Relaxed crystal structures

MoRu (Pmma), relaxed in r2SCAN:
{"group": "Pmma", "cell": {"a": 4.381, "b": 2.811, "c": 4.729}, "sites": [["Mo", "2e", 0.25, 0, 0.1835], ["Ru", "2f", 0.25, 0.5, 0.6848]]}

NbRh (Pmma), relaxed in r2SCAN:
{"group": "Pmma", "cell": {"a": 4.563, "b": 2.816, "c": 4.894}, "sites": [["Nb", "2e", 0.25, 0, 0.1992], ["Rh", "2f", 0.25, 0.5, 0.6884]]}

ReTc (Pmma), relaxed in r2SCAN:
{"group": "Pmma", "cell": {"a": 4.426, "b": 2.746, "c": 4.758}, "sites": [["Tc", "2e", 0.25, 0, 0.1676], ["Re", "2f", 0.25, 0.5, 0.6659]]}

PbBi (P4/mmm), relaxed in r2SCAN:
{"group": "P4/mmm", "cell": {"a": 4.348, "c": 3.4}, "sites": [["Pb", "1a", 0, 0, 0], ["Bi", "1d", 0.5, 0.5, 0.5]]}

PbBi (Amm2), relaxed in r2SCAN:
{"group": "Amm2", "cell": {"a": 6.379, "b": 3.383, "c": 6.005}, "sites": [["Pb", "2a", 0, 0, 0], ["Bi", "2b", 0.5, 0, 0.1227]]}
